Relaxed structures from a DFT study of CH3C(CH2)C(CH2)CH2 adsorbed on Al-terminated RuAl(100)

They can include metastable forms and reference structures, such as a clean host or a free molecule. Learned potentials proposed many of the starting structures, and made any amorphous part.

A slab (Al48C6H9Ru36), relaxed in rev-vdW-DF2 with the first 48 atoms held:
99
Lattice="10.7907 0 0 -4.1503 9.9606 0 0 0 25" pbc="T T F"
Al 0 0 6
Al 4.15 0.83 6
Al 8.3 1.66 6
Al 1.66 2.49 6
Al 5.81 3.32 6
Al -0.83 4.15 6
Al 3.32 4.98 6
Al 7.471 5.81 6
Al 0.83 6.64 6
Al 4.98 7.471 6
Al -1.66 8.3 6
Al 2.49 9.131 6
Ru 2.075 0.415 7.496
Ru 6.225 1.245 7.496
Ru -0.415 2.075 7.496
Ru 3.735 2.905 7.496
Ru 7.886 3.735 7.496
Ru 1.245 4.565 7.496
Ru 5.395 5.395 7.496
Ru -1.245 6.225 7.496
Ru 2.905 7.056 7.496
Ru 7.055 7.886 7.496
Ru 0.415 8.716 7.496
Ru 4.565 9.546 7.496
Al 0 0 8.993
Al 4.15 0.83 8.993
Al 8.3 1.66 8.993
Al 1.66 2.49 8.993
Al 5.81 3.32 8.993
Al -0.83 4.15 8.993
Al 3.32 4.98 8.993
Al 7.471 5.81 8.993
Al 0.83 6.64 8.993
Al 4.98 7.471 8.993
Al -1.66 8.3 8.993
Al 2.49 9.131 8.993
Ru 2.075 0.415 10.489
Ru 6.225 1.245 10.489
Ru -0.415 2.075 10.489
Ru 3.735 2.905 10.489
Ru 7.886 3.735 10.489
Ru 1.245 4.565 10.489
Ru 5.395 5.395 10.489
Ru -1.245 6.225 10.489
Ru 2.905 7.056 10.489
Ru 7.055 7.886 10.489
Ru 0.415 8.716 10.489
Ru 4.565 9.546 10.489
Al 4.154 0.821 11.975
Al 8.3 1.639 11.975
Al 1.662 2.501 11.967
Al 5.808 3.322 11.971
Al -0.826 4.154 11.966
Al 3.322 4.987 11.976
Al 7.477 5.812 11.97
Al 0.831 6.642 11.992
Al 4.983 7.468 11.99
Al -1.657 8.3 11.976
Al 2.486 9.141 11.991
Al 6.626 9.953 11.973
Ru 2.069 0.423 13.513
Ru 6.226 1.235 13.528
Ru -0.415 2.073 13.507
Ru 3.733 2.914 13.523
Ru 7.891 3.725 13.509
Ru 1.242 4.59 13.536
Ru 5.402 5.413 13.532
Ru -1.228 6.227 13.527
Ru 2.904 7.086 13.498
Ru 7.043 7.882 13.524
Ru 0.436 8.687 13.549
Ru 4.543 9.493 13.569
Al 4.153 0.817 14.774
Al 8.302 1.635 14.78
Al 1.657 2.511 14.784
Al 5.811 3.322 14.78
Al -0.829 4.15 14.786
Al 3.316 5.045 14.782
Al 7.485 5.81 14.781
Al -1.663 8.302 14.775
Al 6.627 9.955 14.781
Al 0.838 6.637 15.042
Al 2.478 9.127 15.018
Al 4.984 7.439 15.057
C 1.047 6.735 17.114
C 4.871 7.351 17.131
C 2.367 8.844 17.059
C 2.357 7.387 17.24
H 4.482 4.703 17.293
C 3.575 6.681 17.315
H 1.425 9.306 17.389
H 0.99 5.711 17.503
H 5.717 6.777 17.538
H 0.227 7.335 17.534
H 4.922 8.385 17.501
H 3.219 9.356 17.527
H 2.718 4.663 17.586
C 3.638 5.24 17.763
H 3.837 5.204 18.852

A slab (Al48C6H9Ru36), relaxed in rev-vdW-DF2 with the first 48 atoms held:
99
Lattice="10.7907 0 0 -4.1503 9.9606 0 0 0 25" pbc="T T F"
Al 0 0 6
Al 4.15 0.83 6
Al 8.3 1.66 6
Al 1.66 2.49 6
Al 5.81 3.32 6
Al -0.83 4.15 6
Al 3.32 4.98 6
Al 7.471 5.81 6
Al 0.83 6.64 6
Al 4.98 7.471 6
Al -1.66 8.3 6
Al 2.49 9.131 6
Ru 2.075 0.415 7.496
Ru 6.225 1.245 7.496
Ru -0.415 2.075 7.496
Ru 3.735 2.905 7.496
Ru 7.886 3.735 7.496
Ru 1.245 4.565 7.496
Ru 5.395 5.395 7.496
Ru -1.245 6.225 7.496
Ru 2.905 7.056 7.496
Ru 7.055 7.886 7.496
Ru 0.415 8.716 7.496
Ru 4.565 9.546 7.496
Al 0 0 8.993
Al 4.15 0.83 8.993
Al 8.3 1.66 8.993
Al 1.66 2.49 8.993
Al 5.81 3.32 8.993
Al -0.83 4.15 8.993
Al 3.32 4.98 8.993
Al 7.471 5.81 8.993
Al 0.83 6.64 8.993
Al 4.98 7.471 8.993
Al -1.66 8.3 8.993
Al 2.49 9.131 8.993
Ru 2.075 0.415 10.489
Ru 6.225 1.245 10.489
Ru -0.415 2.075 10.489
Ru 3.735 2.905 10.489
Ru 7.886 3.735 10.489
Ru 1.245 4.565 10.489
Ru 5.395 5.395 10.489
Ru -1.245 6.225 10.489
Ru 2.905 7.056 10.489
Ru 7.055 7.886 10.489
Ru 0.415 8.716 10.489
Ru 4.565 9.546 10.489
Al 10.775 0.011 11.986
Al 4.15 0.826 11.96
Al 8.31 1.671 11.988
Al 1.645 2.488 11.97
Al 5.822 3.337 11.974
Al -0.835 4.141 11.995
Al 3.329 4.986 11.967
Al 7.484 5.785 11.986
Al 0.816 6.634 11.974
Al 4.961 7.476 11.985
Al -1.645 8.293 11.987
Al 2.499 9.136 11.972
Ru 7.057 7.868 13.439
Ru 2.056 0.393 13.491
Ru 6.226 1.259 13.511
Ru 3.736 2.908 13.499
Ru 1.247 4.555 13.52
Ru 5.416 5.438 13.544
Ru 2.899 7.056 13.508
Ru 0.407 8.716 13.514
Ru -0.407 2.031 13.583
Ru 7.885 3.762 13.571
Ru -1.269 6.251 13.566
Ru 4.59 9.539 13.558
Al 4.133 0.827 14.754
Al 8.296 1.655 14.809
Al 1.676 2.456 14.789
Al 5.801 3.348 14.785
Al -0.825 4.157 14.8
Al 3.334 4.988 14.771
Al 0.827 6.644 14.787
Al 2.481 9.133 14.767
Al 7.459 5.894 15.011
Al 4.936 7.479 14.964
Al -1.636 8.327 15.02
Al 6.696 9.804 14.991
C -2.052 8.833 16.942
C 7.228 6.421 17.036
C -3.574 8.963 17.019
C 5.082 7.621 17.071
C 6.516 7.688 17.119
H -1.593 9.825 17.105
H 4.529 8.528 17.339
H 6.638 5.585 17.439
H -2.547 6.429 17.449
H 4.63 6.714 17.492
H 0.536 1.077 17.711
H -1.647 8.174 17.735
C 0.079 0.107 17.969
H 9.778 0.245 17.953
H -3.775 9.838 19.01

A slab (Al48C6H9Ru36), relaxed in rev-vdW-DF2 with the first 48 atoms held:
99
Lattice="10.7907 0 0 -4.1503 9.9606 0 0 0 25" pbc="T T F"
Al 0 0 6
Al 4.15 0.83 6
Al 8.3 1.66 6
Al 1.66 2.49 6
Al 5.81 3.32 6
Al -0.83 4.15 6
Al 3.32 4.98 6
Al 7.471 5.81 6
Al 0.83 6.64 6
Al 4.98 7.471 6
Al -1.66 8.3 6
Al 2.49 9.131 6
Ru 2.075 0.415 7.496
Ru 6.225 1.245 7.496
Ru -0.415 2.075 7.496
Ru 3.735 2.905 7.496
Ru 7.886 3.735 7.496
Ru 1.245 4.565 7.496
Ru 5.395 5.395 7.496
Ru -1.245 6.225 7.496
Ru 2.905 7.056 7.496
Ru 7.055 7.886 7.496
Ru 0.415 8.716 7.496
Ru 4.565 9.546 7.496
Al 0 0 8.993
Al 4.15 0.83 8.993
Al 8.3 1.66 8.993
Al 1.66 2.49 8.993
Al 5.81 3.32 8.993
Al -0.83 4.15 8.993
Al 3.32 4.98 8.993
Al 7.471 5.81 8.993
Al 0.83 6.64 8.993
Al 4.98 7.471 8.993
Al -1.66 8.3 8.993
Al 2.49 9.131 8.993
Ru 2.075 0.415 10.489
Ru 6.225 1.245 10.489
Ru -0.415 2.075 10.489
Ru 3.735 2.905 10.489
Ru 7.886 3.735 10.489
Ru 1.245 4.565 10.489
Ru 5.395 5.395 10.489
Ru -1.245 6.225 10.489
Ru 2.905 7.056 10.489
Ru 7.055 7.886 10.489
Ru 0.415 8.716 10.489
Ru 4.565 9.546 10.489
Al 4.144 0.827 11.983
Al 8.295 1.664 11.96
Al 1.674 2.492 11.982
Al 5.785 3.328 11.987
Al -0.835 4.136 11.965
Al 3.36 4.983 11.99
Al 7.456 5.813 11.981
Al 0.846 6.655 11.975
Al 4.971 7.457 11.987
Al -1.675 8.338 11.978
Al 2.488 9.122 11.972
Al -4.136 9.93 11.976
Ru -1.24 6.226 13.431
Ru 6.223 1.243 13.518
Ru -0.395 2.061 13.472
Ru 7.88 3.759 13.514
Ru 1.245 4.578 13.465
Ru 0.418 8.692 13.537
Ru 4.561 9.54 13.514
Ru 2.064 0.476 13.57
Ru 3.693 2.891 13.58
Ru 5.457 5.412 13.591
Ru 2.871 7.047 13.566
Ru 7.055 7.838 13.569
Al 8.323 1.683 14.738
Al -1.66 8.31 14.746
Al 4.153 0.809 14.818
Al 5.807 3.315 14.794
Al -0.816 4.125 14.802
Al 3.324 4.982 14.775
Al 4.963 7.472 14.824
Al 2.483 9.131 14.807
Al 6.638 9.952 14.778
Al 0.749 6.575 15.003
Al 1.548 2.609 15.096
Al 7.663 5.776 15.1
C 0.938 3.229 17.014
C -0.482 3.776 17.033
C 0.214 6.194 16.973
H 9.558 1.743 17.136
C -0.833 5.148 17.057
C -2.265 5.602 17.059
H 8.257 2.971 17.188
H 1.676 3.982 17.339
H -0.149 7.144 17.393
C 9.29 2.751 17.498
H 1.134 5.897 17.503
H -2.332 6.612 17.493
H 7.871 4.941 17.645
H 1.005 2.386 17.724
H 9.294 2.697 18.603
